Relaxed surfaces of Os4TlSb12 (Im-3)

Miller indices refer to the conventional cell with roughly a = 9.4 Å. A slab's termination, or an adsorbate's site, needn't be the most stable one. Unless it was free, the lattice is the bulk crystal's, which may come from another functional.

A (100) slab (12 Os, 36 Sb and 3 Tl atoms), relaxed in r2SCAN with the first 17 atoms held:
51
Lattice="9.4011 0 0 0 9.4011 0 0 0 27.0329" pbc="T T F"
Sb 0 1.469 11.942
Sb 1.51 4.701 11.901
Sb 7.891 4.701 11.901
Sb 0 7.932 11.942
Os 2.35 2.35 12.782
Os 7.051 2.35 12.782
Os 2.35 7.051 12.782
Os 7.051 7.051 12.782
Sb 4.701 3.232 13.622
Sb 4.701 6.169 13.622
Sb 3.191 0 13.664
Sb 6.21 0 13.664
Tl 0 0 15.132
Sb 1.469 3.191 15.132
Sb 7.932 3.191 15.132
Sb 1.469 6.21 15.132
Sb 7.932 6.21 15.132
Sb 3.179 0 7.339
Sb 6.222 0 7.339
Sb 4.701 3.271 7.525
Sb 4.701 6.13 7.525
Os 2.402 2.303 8.151
Os 6.999 2.303 8.151
Os 2.402 7.099 8.151
Os 6.999 7.099 8.151
Sb 0 1.456 8.87
Sb 1.492 4.701 8.919
Sb 7.909 4.701 8.919
Sb 0 7.945 8.87
Sb 3.236 1.497 10.458
Sb 6.165 1.497 10.458
Sb 3.236 7.904 10.458
Sb 6.165 7.904 10.458
Tl 4.701 4.701 10.59
Sb 4.701 3.241 16.644
Sb 4.701 6.16 16.644
Sb 3.228 0 16.669
Sb 6.174 0 16.669
Os 2.328 2.373 17.593
Os 7.073 2.373 17.593
Os 2.328 7.029 17.593
Os 7.073 7.029 17.593
Sb 0 1.438 18.069
Sb 0 7.963 18.069
Sb 1.47 4.701 18.179
Sb 7.931 4.701 18.179
Tl 4.701 4.701 19.668
Sb 3.263 1.455 19.873
Sb 6.138 1.455 19.873
Sb 3.263 7.946 19.873
Sb 6.138 7.946 19.873

A (310) slab (16 Os, 48 Sb and 4 Tl atoms), relaxed in r2SCAN with the first 23 atoms held:
68
Lattice="9.4011 0 0 -4.7006 14.8645 0 0 0 26.4776" pbc="T T F"
Os 2.35 0 11.275
Os 7.051 0 11.275
Sb 4.701 5.535 12.191
Sb -1.51 10.498 12.297
Sb 1.51 10.498 12.297
Sb 0 0.519 12.377
Sb -1.469 6.955 12.707
Sb 1.469 6.955 12.707
Sb 3.232 1.964 12.815
Sb 6.169 1.964 12.815
Os 2.35 4.459 12.761
Os 7.051 4.459 12.761
Tl 4.701 11.892 12.761
Sb 4.701 8.4 13.146
Sb -1.51 13.285 13.226
Sb 1.51 13.285 13.226
Sb 0 3.383 13.332
Os -2.35 8.919 14.248
Os 2.35 8.919 14.248
Sb 4.701 14.454 15.164
Sb 3.191 4.552 15.27
Sb 6.21 4.552 15.27
Sb 0 9.437 15.35
Sb 0 5.835 7.488
Os 2.288 5.984 8.476
Os 7.113 5.984 8.476
Sb 1.443 1.572 9.305
Sb 7.959 1.572 9.305
Sb 0 11.445 9.316
Sb 4.701 6.539 9.397
Tl 4.701 3.119 9.71
Sb -1.451 7.965 9.873
Sb 1.451 7.965 9.873
Os -2.309 10.458 9.855
Os 2.309 10.458 9.855
Sb -3.283 12.826 9.956
Sb 3.283 12.826 9.956
Sb 1.485 4.361 10.285
Sb 7.916 4.361 10.285
Sb 4.701 9.384 10.304
Sb 0 14.289 10.363
Tl 0 5.946 15.452
Sb 3.243 1.031 15.681
Sb 6.159 1.031 15.681
Sb -3.239 10.895 15.722
Sb 3.239 10.895 15.722
Os -2.317 13.362 15.795
Os 2.317 13.362 15.795
Sb 0 12.302 16.104
Sb 0 2.411 16.166
Sb 3.213 7.354 16.166
Sb 6.188 7.354 16.166
Os 2.376 2.977 17.342
Os 7.026 2.977 17.342
Sb 0 8.28 18.079
Sb 4.701 3.638 18.211
Sb -3.246 13.411 18.222
Sb 3.246 13.411 18.222
Tl 4.701 0.074 18.533
Sb -1.442 5.07 18.52
Sb 1.442 5.07 18.52
Sb 3.27 9.947 18.493
Sb 6.132 9.947 18.493
Os 2.39 7.46 18.623
Os 7.011 7.46 18.623
Sb 1.436 1.338 19.186
Sb 7.965 1.338 19.186
Sb 4.701 6.467 19.216

A (110) slab (8 Os, 24 Sb and 2 Tl atoms), relaxed in r2SCAN with the first 12 atoms held:
34
Lattice="8.1416 0 0 -2.7139 7.676 0 0 0 26.6566" pbc="T T F"
Os 1.357 1.919 11.741
Sb 1.72 4.541 11.712
Os 4.071 5.757 11.741
Sb -1.72 6.973 11.77
Sb 5.451 0.103 12.809
Sb 7.147 2.502 12.809
Sb -0.024 5.774 13.848
Sb 2.69 2.006 14.027
Sb 4.434 4.471 14.027
Tl 0 0 15.065
Os 4.071 0 15.065
Os -1.357 3.838 15.065
Tl 0.796 5.194 6.86
Sb 1.762 0.574 7.378
Sb 5.474 5.823 7.378
Sb 5.465 1.893 7.629
Os -1.321 3.825 8.455
Os 1.381 7.647 8.455
Sb 0.383 2.131 9.399
Sb 3.546 6.604 9.399
Sb -0.021 5.772 9.797
Sb 3.74 1.331 10.702
Sb 5.419 3.706 10.702
Sb 0.995 3.231 16.062
Sb 2.713 5.661 16.062
Sb 5.471 1.888 16.295
Sb -1.735 5.177 17.302
Sb -0.031 7.586 17.302
Sb 7.337 0.569 18.172
Os 1.349 1.969 18.296
Sb 3.644 3.181 18.291
Os 4.021 5.748 18.296
Sb 0.072 3.962 19.35
Sb 1.716 6.288 19.35

A (301) slab (16 Os, 48 Sb and 4 Tl atoms), relaxed in r2SCAN with the first 27 atoms held:
68
Lattice="9.4011 0 0 4.7006 14.8645 0 0 0 26.3998" pbc="T T F"
Sb 4.701 2.402 11.102
Sb 4.701 12.276 11.21
Sb 7.932 8.973 11.7
Sb 10.87 8.973 11.7
Sb 3.191 5.481 12.085
Sb 6.21 5.481 12.085
Os 2.35 2.973 12.178
Os 7.051 2.973 12.178
Sb 1.51 0.464 12.271
Sb 7.891 0.464 12.271
Sb 7.932 11.838 12.655
Sb 10.87 11.838 12.655
Sb 4.701 8.534 13.146
Sb 9.401 3.543 13.254
Tl 4.701 0 13.664
Os 2.35 7.432 13.664
Os 7.051 7.432 13.664
Sb 4.701 11.321 14.075
Sb 9.401 6.33 14.183
Sb 3.232 3.027 14.673
Sb 6.169 3.027 14.673
Sb 6.21 14.4 15.058
Sb 12.592 14.4 15.058
Sb 7.891 9.383 15.244
Sb 10.911 9.383 15.244
Os 7.051 11.892 15.151
Os 11.751 11.892 15.151
Sb 9.401 5.442 7.416
Os 2.348 4.422 7.871
Os 7.053 4.422 7.871
Tl 4.701 11.925 7.936
Sb 4.701 3.511 8.239
Sb 9.401 8.189 8.295
Sb 1.432 0.205 8.747
Sb 7.969 0.205 8.747
Sb 7.913 11.356 9.225
Sb 10.889 11.356 9.225
Sb 3.195 6.42 9.273
Sb 6.206 6.42 9.273
Os 7.112 8.922 9.263
Os 11.69 8.922 9.263
Sb 1.455 2.982 9.744
Sb 7.946 2.982 9.744
Sb 4.701 9.494 10.269
Sb 9.401 14.452 10.454
Os 7.066 13.39 10.578
Os 11.736 13.39 10.578
Tl 9.401 5.955 10.852
Sb 3.242 5.89 15.598
Sb 6.159 5.89 15.598
Sb 9.401 12.6 15.936
Sb 9.401 2.613 16.155
Tl 4.701 8.907 16.561
Os 2.365 1.483 16.728
Os 7.037 1.483 16.728
Sb 4.701 0.441 16.892
Sb 9.401 5.384 17.07
Sb 6.189 11.84 17.625
Sb 12.614 11.84 17.625
Sb 7.944 8.442 18.002
Sb 10.859 8.442 18.002
Sb 3.163 3.507 18.1
Sb 6.238 3.507 18.1
Os 2.426 5.993 18.065
Os 6.975 5.993 18.065
Sb 6.112 14.655 18.483
Sb 12.691 14.655 18.483
Sb 4.701 6.48 18.961
